Relaxed structures from a DFT study of OC(O)CHC(O)O adsorbed on Pt(111)

They can include metastable forms and reference structures, such as a clean host or a free molecule. Learned potentials proposed many of the starting structures, and made any amorphous part.

A slab (C3HO4Pt76), relaxed in rev-vdW-DF2 with the first 38 atoms held:
84
Lattice="12.1874 0 0 -6.0937 10.5546 0 0 0 25" pbc="T T F"
Pt 0 0 6
Pt 4.811 0.555 6
Pt 9.622 1.111 6
Pt 2.245 1.667 6
Pt 7.056 2.222 6
Pt -0.321 2.777 6
Pt 4.49 3.333 6
Pt 9.301 3.889 6
Pt 1.924 4.444 6
Pt 6.735 5 6
Pt -0.641 5.555 6
Pt 4.169 6.111 6
Pt -3.207 6.666 6
Pt 1.604 7.222 6
Pt 6.414 7.777 6
Pt -0.962 8.333 6
Pt 3.849 8.888 6
Pt -3.528 9.444 6
Pt 1.283 9.999 6
Pt 3.207 0.37 8.283
Pt 8.018 0.926 8.283
Pt 0.641 1.481 8.283
Pt 5.452 2.037 8.283
Pt 10.263 2.592 8.283
Pt 2.886 3.148 8.283
Pt 7.697 3.703 8.283
Pt 0.321 4.259 8.283
Pt 5.132 4.814 8.283
Pt -2.245 5.37 8.283
Pt 2.566 5.925 8.283
Pt 7.377 6.481 8.283
Pt 0 7.036 8.283
Pt 4.811 7.592 8.283
Pt -2.566 8.147 8.283
Pt 2.245 8.703 8.283
Pt -5.132 9.258 8.283
Pt -0.321 9.814 8.283
Pt 4.49 10.369 8.283
Pt 6.426 0.739 10.528
Pt 11.236 1.286 10.526
Pt 3.847 1.851 10.53
Pt 1.287 2.953 10.529
Pt 6.096 3.509 10.53
Pt 3.529 4.628 10.527
Pt 5.775 6.291 10.524
Pt 3.21 7.403 10.522
Pt 5.457 9.071 10.53
Pt 2.894 10.182 10.523
Pt 1.622 0.158 10.58
Pt 8.679 2.427 10.574
Pt -1.282 4.07 10.572
Pt 8.35 5.184 10.557
Pt 0.949 5.732 10.56
Pt -1.599 6.849 10.574
Pt -4.161 7.953 10.557
Pt 0.631 8.516 10.559
Pt -1.925 9.623 10.569
Pt 12.165 0 12.845
Pt 4.831 0.605 12.808
Pt 9.644 1.08 12.834
Pt 2.261 1.692 12.843
Pt 7.043 2.209 12.834
Pt -0.285 2.73 12.815
Pt 4.496 3.339 12.836
Pt 1.982 4.424 12.833
Pt 6.687 4.984 12.807
Pt -0.53 5.526 12.837
Pt 4.173 6.109 12.834
Pt -3.28 6.656 12.84
Pt 1.679 7.226 12.825
Pt 6.363 7.779 12.811
Pt -0.86 8.377 12.836
Pt 3.856 8.888 12.834
Pt 1.334 10.027 12.829
Pt 9.272 3.808 12.897
Pt -3.577 9.509 12.898
O -0.938 5.532 14.905
O -1.252 8.277 14.903
O 9.339 4.318 14.967
C -2.222 5.454 14.982
C -3.066 6.679 14.989
C -2.52 8.063 14.983
O -3.386 9.027 14.97
H 8.129 6.565 15.434

A slab (C3HO4Pt76), relaxed in rev-vdW-DF2 with the first 38 atoms held:
84
Lattice="12.1874 0 0 -6.0937 10.5546 0 0 0 25" pbc="T T F"
Pt 0 0 6
Pt 4.811 0.555 6
Pt 9.622 1.111 6
Pt 2.245 1.667 6
Pt 7.056 2.222 6
Pt -0.321 2.777 6
Pt 4.49 3.333 6
Pt 9.301 3.889 6
Pt 1.924 4.444 6
Pt 6.735 5 6
Pt -0.641 5.555 6
Pt 4.169 6.111 6
Pt -3.207 6.666 6
Pt 1.604 7.222 6
Pt 6.414 7.777 6
Pt -0.962 8.333 6
Pt 3.849 8.888 6
Pt -3.528 9.444 6
Pt 1.283 9.999 6
Pt 3.207 0.37 8.283
Pt 8.018 0.926 8.283
Pt 0.641 1.481 8.283
Pt 5.452 2.037 8.283
Pt 10.263 2.592 8.283
Pt 2.886 3.148 8.283
Pt 7.697 3.703 8.283
Pt 0.321 4.259 8.283
Pt 5.132 4.814 8.283
Pt -2.245 5.37 8.283
Pt 2.566 5.925 8.283
Pt 7.377 6.481 8.283
Pt 0 7.036 8.283
Pt 4.811 7.592 8.283
Pt -2.566 8.147 8.283
Pt 2.245 8.703 8.283
Pt -5.132 9.258 8.283
Pt -0.321 9.814 8.283
Pt 4.49 10.369 8.283
Pt 1.61 0.19 10.534
Pt 11.22 1.302 10.53
Pt 1.29 2.958 10.531
Pt -1.28 4.071 10.526
Pt 0.976 5.734 10.534
Pt -1.591 6.845 10.527
Pt -4.16 7.967 10.531
Pt 0.653 8.512 10.524
Pt 5.45 9.084 10.528
Pt -1.916 9.628 10.522
Pt 2.884 10.186 10.53
Pt 6.419 0.749 10.555
Pt 3.864 1.87 10.564
Pt 8.633 2.41 10.584
Pt 6.1 3.523 10.588
Pt 3.552 4.616 10.579
Pt 8.329 5.187 10.558
Pt 5.774 6.299 10.563
Pt 3.226 7.385 10.57
Pt 0.014 0.025 12.831
Pt 4.797 0.51 12.812
Pt 9.654 1.118 12.826
Pt 2.234 1.664 12.835
Pt -0.306 2.785 12.832
Pt 9.371 3.9 12.825
Pt 1.904 4.44 12.813
Pt 6.837 5.058 12.834
Pt -0.626 5.568 12.835
Pt -3.152 6.706 12.823
Pt 1.577 7.241 12.835
Pt 6.44 7.847 12.801
Pt -0.947 8.339 12.826
Pt 3.857 8.941 12.83
Pt -3.516 9.46 12.83
Pt 1.295 9.981 12.818
Pt 7.076 2.205 12.908
Pt 4.486 3.262 12.936
Pt 4.113 6.189 12.871
O 6.9 2.07 14.929
O 6.466 5.133 14.901
O 4.288 5.756 14.938
C 4.803 3.41 15.024
C 5.204 4.848 14.965
H 3.837 3.255 15.519
C 5.87 2.514 15.625
O 5.783 2.255 16.815

A slab (C3HO4Pt76), relaxed in rev-vdW-DF2 with the first 38 atoms held:
84
Lattice="12.1874 0 0 -6.0937 10.5546 0 0 0 25" pbc="T T F"
Pt 0 0 6
Pt 4.811 0.555 6
Pt 9.622 1.111 6
Pt 2.245 1.667 6
Pt 7.056 2.222 6
Pt -0.321 2.777 6
Pt 4.49 3.333 6
Pt 9.301 3.889 6
Pt 1.924 4.444 6
Pt 6.735 5 6
Pt -0.641 5.555 6
Pt 4.169 6.111 6
Pt -3.207 6.666 6
Pt 1.604 7.222 6
Pt 6.414 7.777 6
Pt -0.962 8.333 6
Pt 3.849 8.888 6
Pt -3.528 9.444 6
Pt 1.283 9.999 6
Pt 3.207 0.37 8.283
Pt 8.018 0.926 8.283
Pt 0.641 1.481 8.283
Pt 5.452 2.037 8.283
Pt 10.263 2.592 8.283
Pt 2.886 3.148 8.283
Pt 7.697 3.703 8.283
Pt 0.321 4.259 8.283
Pt 5.132 4.814 8.283
Pt -2.245 5.37 8.283
Pt 2.566 5.925 8.283
Pt 7.377 6.481 8.283
Pt 0 7.036 8.283
Pt 4.811 7.592 8.283
Pt -2.566 8.147 8.283
Pt 2.245 8.703 8.283
Pt -5.132 9.258 8.283
Pt -0.321 9.814 8.283
Pt 4.49 10.369 8.283
Pt 1.599 0.186 10.532
Pt 6.412 0.742 10.529
Pt 3.843 1.858 10.533
Pt 6.097 3.521 10.528
Pt 5.787 6.291 10.524
Pt 3.22 7.409 10.528
Pt -4.163 7.958 10.526
Pt 0.64 8.524 10.53
Pt 5.458 9.076 10.533
Pt -1.931 9.633 10.528
Pt 2.891 10.186 10.525
Pt 11.239 1.315 10.563
Pt 8.67 2.414 10.555
Pt 1.267 2.97 10.579
Pt -1.275 4.078 10.588
Pt 3.512 4.627 10.566
Pt 8.366 5.163 10.585
Pt 0.97 5.739 10.563
Pt -1.59 6.84 10.559
Pt 4.818 0.572 12.831
Pt 9.613 1.067 12.811
Pt 2.266 1.64 12.813
Pt 7.045 2.218 12.814
Pt 4.537 3.329 12.831
Pt 6.729 5.022 12.829
Pt -0.668 5.674 12.837
Pt 4.207 6.147 12.826
Pt -3.238 6.725 12.831
Pt 1.638 7.284 12.801
Pt 6.423 7.789 12.832
Pt -0.962 8.403 12.827
Pt 3.868 8.896 12.833
Pt -3.524 9.461 12.835
Pt 1.289 10.023 12.831
Pt 6.104 10.534 12.837
Pt -0.353 2.721 12.933
Pt 9.289 3.889 12.909
Pt 2.025 4.45 12.865
O 9.317 3.67 14.929
O 1.601 4.292 14.937
O -0.346 5.449 14.9
C -0.458 3.056 15.021
C 0.312 4.335 14.964
H 0.093 2.249 15.518
C -1.843 3.217 15.622
O 10.216 2.97 16.811

A slab (C3HO4Pt76), relaxed in rev-vdW-DF2 with the first 38 atoms held:
84
Lattice="12.1874 0 0 -6.0937 10.5546 0 0 0 25" pbc="T T F"
Pt 0 0 6
Pt 4.811 0.555 6
Pt 9.622 1.111 6
Pt 2.245 1.667 6
Pt 7.056 2.222 6
Pt -0.321 2.777 6
Pt 4.49 3.333 6
Pt 9.301 3.889 6
Pt 1.924 4.444 6
Pt 6.735 5 6
Pt -0.641 5.555 6
Pt 4.169 6.111 6
Pt -3.207 6.666 6
Pt 1.604 7.222 6
Pt 6.414 7.777 6
Pt -0.962 8.333 6
Pt 3.849 8.888 6
Pt -3.528 9.444 6
Pt 1.283 9.999 6
Pt 3.207 0.37 8.283
Pt 8.018 0.926 8.283
Pt 0.641 1.481 8.283
Pt 5.452 2.037 8.283
Pt 10.263 2.592 8.283
Pt 2.886 3.148 8.283
Pt 7.697 3.703 8.283
Pt 0.321 4.259 8.283
Pt 5.132 4.814 8.283
Pt -2.245 5.37 8.283
Pt 2.566 5.925 8.283
Pt 7.377 6.481 8.283
Pt 0 7.036 8.283
Pt 4.811 7.592 8.283
Pt -2.566 8.147 8.283
Pt 2.245 8.703 8.283
Pt -5.132 9.258 8.283
Pt -0.321 9.814 8.283
Pt 4.49 10.369 8.283
Pt 6.409 0.748 10.53
Pt 8.667 2.403 10.531
Pt 6.097 3.516 10.526
Pt 8.353 5.179 10.534
Pt 5.786 6.29 10.527
Pt 3.217 7.412 10.531
Pt -4.157 7.958 10.524
Pt 0.639 8.529 10.528
Pt 5.461 9.073 10.523
Pt -1.927 9.631 10.53
Pt 2.893 10.19 10.534
Pt 1.608 0.194 10.555
Pt 11.24 1.315 10.564
Pt 3.822 1.855 10.583
Pt 1.289 2.968 10.588
Pt -1.259 4.061 10.579
Pt 3.518 4.632 10.558
Pt 0.963 5.744 10.563
Pt -1.585 6.83 10.571
Pt 4.843 0.564 12.826
Pt 9.611 1.111 12.836
Pt 7.071 2.232 12.832
Pt 4.56 3.346 12.825
Pt 9.281 3.886 12.813
Pt 2.027 4.504 12.834
Pt 6.75 5.014 12.835
Pt 4.224 6.153 12.823
Pt -3.234 6.687 12.835
Pt 1.629 7.293 12.801
Pt 6.43 7.785 12.826
Pt -0.954 8.386 12.83
Pt 3.86 8.907 12.83
Pt -3.515 9.427 12.818
Pt 1.297 10.026 12.831
Pt 6.08 10.51 12.813
Pt 2.266 1.651 12.908
Pt -0.323 2.707 12.936
Pt -0.697 5.635 12.871
O 2.092 1.515 14.928
O 1.659 4.578 14.901
O -0.519 5.202 14.938
C -0.005 2.855 15.024
C 0.397 4.293 14.966
H -0.972 2.704 15.52
C 1.061 1.958 15.624
O 0.974 1.697 16.814
